Relaxed structures: NiSn with Co on 3 of 10 Ni sites

The cell and atoms relaxed within their starting symmetry. The learned potential PET-MAD chose the sites of any additives.

The crystal (Co3Ni7Sn10), relaxed in r2SCAN:
{"group": "P-1", "cell": {"a": 6.378, "b": 6.891, "c": 8.501, "alpha": 66.11, "beta": 88.93, "gamma": 89.98}, "sites": [["Co", "1f", 0.5, 0, 0.5], ["Co", "2i", 0.2125, 0.0965, 0.3051], ["Ni", "1g", 0, 0.5, 0.5], ["Ni", "2i", 0.0925, 0.8005, 0.8989], ["Ni", "2i", 0.2987, 0.4004, 0.7016], ["Ni", "2i", 0.3996, 0.7001, 0.0999], ["Sn", "2i", 0.0521, 0.816, 0.2007], ["Sn", "2i", 0.1452, 0.7813, 0.6023], ["Sn", "2i", 0.2518, 0.4183, 0.0005], ["Sn", "2i", 0.3507, 0.3876, 0.4005], ["Sn", "2i", 0.4434, 0.0168, 0.8031]]}
